Relaxed structures: I41md NbP(001) on P-4m2 Ga2AsP(100) [zincblende (110)]

6 cells of NbP(001) on 3 of Ga2AsP(100), with [010] along [011]; the film is strained by +2.0% and −4.0% in the plane and +1.1% along its normal. The learned potential PET-MAD placed the film on the substrate, for up to three pairs of terminations. DFT then relaxed up to 6 Å on each side of the interface, with the rest of the substrate held and the rest of the film rigid, and the same atoms of each slab alone.

The interface (18 As, 36 Ga, 30 Nb and 48 P atoms), relaxed in r2SCAN+rVV10:
132
Lattice="3.9122 5.5611 0 -7.8245 5.5611 0 0 0 50.4" pbc="T T F"
As 0 0.17 7.063
As -3.912 5.731 7.063
As 0 5.731 7.063
Ga -5.869 4.547 7.799
Ga -1.956 4.547 7.799
Ga 1.956 4.547 7.799
Ga 0.007 1.435 9.185
Ga -3.906 6.996 9.185
Ga 0.007 6.996 9.185
P -1.951 2.784 9.332
P -5.863 8.345 9.332
P -1.951 8.345 9.332
As 0.004 0.038 11.225
As -3.908 5.599 11.225
As 0.004 5.599 11.225
Ga -1.952 4.15 11.283
Ga 1.96 4.15 11.283
Ga -1.952 9.711 11.283
Ga 0 1.439 13.21
P -1.956 2.781 13.21
P 1.956 2.781 13.21
Ga -3.912 7 13.21
Ga 0 7 13.21
P -1.956 8.342 13.21
As 0 0 15.166
Ga -1.956 4.122 15.166
Ga 1.956 4.122 15.166
As -3.912 5.561 15.166
As 0 5.561 15.166
Ga -1.956 9.683 15.166
Ga 0 1.439 17.122
P -1.956 2.781 17.122
P 1.956 2.781 17.122
Ga -3.912 7 17.122
Ga 0 7 17.122
P -1.956 8.342 17.122
As 0 0 19.078
Ga -1.956 4.122 19.078
Ga 1.956 4.122 19.078
As -3.912 5.561 19.078
As 0 5.561 19.078
Ga -1.956 9.683 19.078
Ga 0 1.439 21.035
P -1.956 2.781 21.035
P 1.956 2.781 21.035
Ga -3.912 7 21.035
Ga 0 7 21.035
P -1.956 8.342 21.035
As 0 0 22.991
Ga -1.956 4.122 22.991
Ga 1.956 4.122 22.991
As -3.912 5.561 22.991
As 0 5.561 22.991
Ga -1.956 9.683 22.991
Ga -3.935 7.028 24.918
Ga 0.058 7.041 24.913
P -1.946 8.311 24.922
Ga -0.013 1.418 24.967
P -1.91 2.825 24.952
P 1.925 2.763 24.964
Ga -1.885 4.296 26.816
As -3.969 5.555 26.819
As 0.117 5.674 26.886
Ga -1.98 9.605 26.891
As -3.95 11.021 26.889
Ga 1.911 3.994 27
Ga 0.651 6.951 28.91
P -2.214 8.418 28.945
P -2.005 3.392 28.951
Ga -3.439 6.388 29.022
Ga -0.251 0.403 29.238
P 1.775 3.22 29.365
Nb -0.434 2.68 30.882
Nb -3.104 4.538 30.93
Nb -5.757 6.48 30.917
Nb -3.795 9.194 30.887
Nb 1.505 5.365 30.983
Nb -1.195 7.323 30.957
P -2.788 2.197 31.859
P -5.392 4.117 31.855
P -0.816 4.996 31.872
P -3.449 6.873 31.894
P -0.166 0.377 31.958
P 1.789 3.118 32.015
Nb 0.802 1.751 33.838
Nb -1.808 3.606 33.76
Nb 2.771 4.552 33.829
Nb -4.418 5.476 33.78
Nb 0.161 6.4 33.772
Nb -2.454 8.263 33.765
P -4.084 3.158 34.747
P -2.127 5.935 34.745
P -1.49 1.304 34.773
P 0.469 4.081 34.769
P -6.683 4.999 34.777
P -4.728 7.785 34.776
Nb -0.174 0.371 36.704
Nb -2.783 2.225 36.704
Nb 1.782 3.152 36.704
Nb -5.391 4.079 36.704
Nb -0.826 5.005 36.704
Nb -3.435 6.859 36.704
P -0.5 2.688 37.661
P -3.108 4.542 37.661
P 1.457 5.469 37.661
P -5.716 6.396 37.661
P -1.152 7.322 37.661
P -3.76 9.176 37.661
Nb -1.474 1.298 39.538
Nb -4.082 3.151 39.538
Nb 0.482 4.078 39.538
Nb -6.691 5.005 39.538
Nb -2.126 5.932 39.538
Nb -4.734 7.786 39.538
P 0.807 1.761 40.533
P -1.801 3.615 40.533
P 2.763 4.542 40.533
P -4.409 5.469 40.533
P 0.155 6.396 40.533
P -2.453 8.249 40.533
Nb -0.495 2.686 42.489
Nb -3.103 4.539 42.489
Nb 1.461 5.466 42.489
Nb -5.711 6.393 42.489
Nb -1.147 7.32 42.489
Nb -3.755 9.173 42.489
P -0.171 0.369 43.394
P -2.78 2.223 43.394
P 1.785 3.149 43.394
P -5.388 4.076 43.394
P -0.823 5.003 43.394
P -3.432 6.857 43.394

The strained slab of I41md NbP(001) alone (30 Nb and 30 P atoms), relaxed in r2SCAN+rVV10:
60
Lattice="3.9122 5.5611 0 -7.8245 5.5611 0 0 0 25.6" pbc="T T F"
Nb -0.475 2.719 6.611
Nb -3.085 4.575 6.608
Nb 1.481 5.501 6.611
Nb -5.69 6.426 6.608
Nb -1.129 7.355 6.608
Nb -3.734 9.207 6.608
P -0.148 0.402 7.444
P -2.758 2.257 7.443
P 1.808 3.183 7.443
P -5.366 4.11 7.446
P -0.802 5.037 7.443
P -3.41 6.891 7.446
Nb 0.829 1.793 9.344
Nb -1.78 3.647 9.344
Nb 2.785 4.574 9.344
Nb -4.388 5.501 9.345
Nb 0.176 6.428 9.343
Nb -2.432 8.281 9.345
P -1.454 1.33 10.317
P -4.061 3.183 10.318
P 0.502 4.11 10.317
P -6.67 5.037 10.318
P -2.105 5.964 10.318
P -4.714 7.818 10.318
Nb -0.149 0.403 12.245
Nb -2.758 2.257 12.245
Nb 1.807 3.184 12.245
Nb -5.366 4.111 12.245
Nb -0.801 5.037 12.245
Nb -3.41 6.891 12.245
P -0.475 2.72 13.202
P -3.083 4.574 13.202
P 1.481 5.501 13.202
P -5.691 6.428 13.202
P -1.127 7.354 13.202
P -3.735 9.208 13.202
Nb -1.449 1.33 15.079
Nb -4.058 3.183 15.079
Nb 0.507 4.11 15.079
Nb -6.666 5.037 15.079
Nb -2.101 5.964 15.079
Nb -4.71 7.818 15.079
P 0.832 1.794 16.074
P -1.776 3.647 16.074
P 2.788 4.574 16.074
P -4.384 5.501 16.074
P 0.18 6.428 16.074
P -2.428 8.281 16.074
Nb -0.47 2.718 18.03
Nb -3.078 4.571 18.03
Nb 1.486 5.498 18.03
Nb -5.687 6.425 18.03
Nb -1.122 7.352 18.03
Nb -3.73 9.206 18.03
P -0.146 0.401 18.935
P -2.755 2.255 18.935
P 1.81 3.182 18.935
P -5.363 4.108 18.935
P -0.799 5.035 18.935
P -3.407 6.889 18.935

The interface (18 As, 36 Ga, 30 Nb and 48 P atoms), relaxed in r2SCAN+rVV10:
132
Lattice="3.9122 5.5611 0 -7.8245 5.5611 0 0 0 50.4" pbc="T T F"
P -1.956 2.947 7.076
P 1.956 2.947 7.076
P -1.956 8.508 7.076
Ga -0.001 1.808 7.617
Ga -3.914 7.369 7.617
Ga -0.001 7.369 7.617
Ga -1.951 4.116 9.144
Ga 1.961 4.116 9.144
Ga -1.951 9.678 9.144
As -3.907 5.553 9.187
As 0.005 5.552 9.187
As -3.907 11.114 9.187
P -1.955 2.796 11.145
P 1.958 2.796 11.145
P -1.955 8.357 11.145
Ga 0.002 1.443 11.158
Ga -3.91 7.005 11.158
Ga 0.002 7.005 11.158
As 0 0 13.105
Ga -1.956 4.122 13.105
Ga 1.956 4.122 13.105
As -3.912 5.561 13.105
As 0 5.561 13.105
Ga -1.956 9.683 13.105
Ga 0 1.439 15.061
P -1.956 2.781 15.061
P 1.956 2.781 15.061
Ga -3.912 7 15.061
Ga 0 7 15.061
P -1.956 8.342 15.061
As 0 0 17.018
Ga -1.956 4.122 17.018
Ga 1.956 4.122 17.018
As -3.912 5.561 17.018
As 0 5.561 17.018
Ga -1.956 9.683 17.018
Ga 0 1.439 18.974
P -1.956 2.781 18.974
P 1.956 2.781 18.974
Ga -3.912 7 18.974
Ga 0 7 18.974
P -1.956 8.342 18.974
As 0 0 20.93
Ga -1.956 4.122 20.93
Ga 1.956 4.122 20.93
As -3.912 5.561 20.93
As 0 5.561 20.93
Ga -1.956 9.683 20.93
Ga 0 1.439 22.886
P -1.956 2.781 22.886
P 1.956 2.781 22.886
Ga -3.912 7 22.886
Ga 0 7 22.886
P -1.956 8.342 22.886
Ga -1.909 4.174 24.794
As -3.912 5.538 24.826
As 0.049 5.593 24.849
Ga -1.98 9.711 24.802
Ga 1.953 4.096 24.872
As 3.888 5.557 24.869
Ga 0.075 7.154 26.711
P -1.993 8.317 26.678
P -1.858 2.891 26.751
Ga -3.937 6.961 26.782
P -5.883 8.305 26.84
Ga -0.005 1.381 26.87
Ga -1.569 4.145 28.739
As -4.152 5.572 28.803
As -0.097 6.137 28.864
Ga -1.603 9.068 28.866
As -0.154 0.489 29.237
Ga 1.819 3.24 29.18
Nb -0.408 2.684 30.932
Nb 1.551 5.493 30.887
Nb -5.694 6.496 30.88
Nb -1.111 7.393 30.931
Nb -3.756 9.303 30.906
Nb -3.083 4.592 30.964
P -2.725 2.271 31.861
P 1.832 3.216 31.949
P -5.353 4.16 31.874
P -0.786 5.057 31.856
P -3.386 6.952 31.853
P -0.122 0.424 31.983
Nb 0.863 1.831 33.819
Nb -1.747 3.68 33.767
Nb 2.809 4.599 33.819
Nb -4.358 5.541 33.76
Nb 0.202 6.448 33.757
Nb -2.41 8.318 33.771
P -4.032 3.215 34.738
P -2.076 6.001 34.74
P -1.435 1.365 34.762
P 0.52 4.144 34.764
P -6.634 5.066 34.767
P -4.676 7.846 34.767
Nb -0.122 0.434 36.695
Nb -2.73 2.287 36.695
Nb 1.834 3.214 36.695
Nb -5.339 4.141 36.695
Nb -0.774 5.068 36.695
Nb -3.382 6.922 36.695
P -0.447 2.751 37.653
P -3.055 4.605 37.653
P 1.509 5.531 37.653
P -5.664 6.458 37.653
P -1.099 7.385 37.653
P -3.707 9.239 37.653
Nb -1.422 1.36 39.53
Nb -4.03 3.214 39.53
Nb 0.534 4.141 39.53
Nb -6.638 5.068 39.53
Nb -2.074 5.995 39.53
Nb -4.682 7.848 39.53
P 0.859 1.824 40.525
P -1.749 3.678 40.525
P 2.815 4.605 40.525
P -4.357 5.532 40.525
P 0.207 6.458 40.525
P -2.401 8.312 40.525
Nb -0.443 2.748 42.481
Nb -3.051 4.602 42.481
Nb 1.513 5.529 42.481
Nb -5.659 6.456 42.481
Nb -1.095 7.383 42.481
Nb -3.703 9.236 42.481
P -0.119 0.432 43.386
P -2.727 2.285 43.386
P 1.837 3.212 43.386
P -5.335 4.139 43.386
P -0.771 5.066 43.386
P -3.379 6.92 43.386
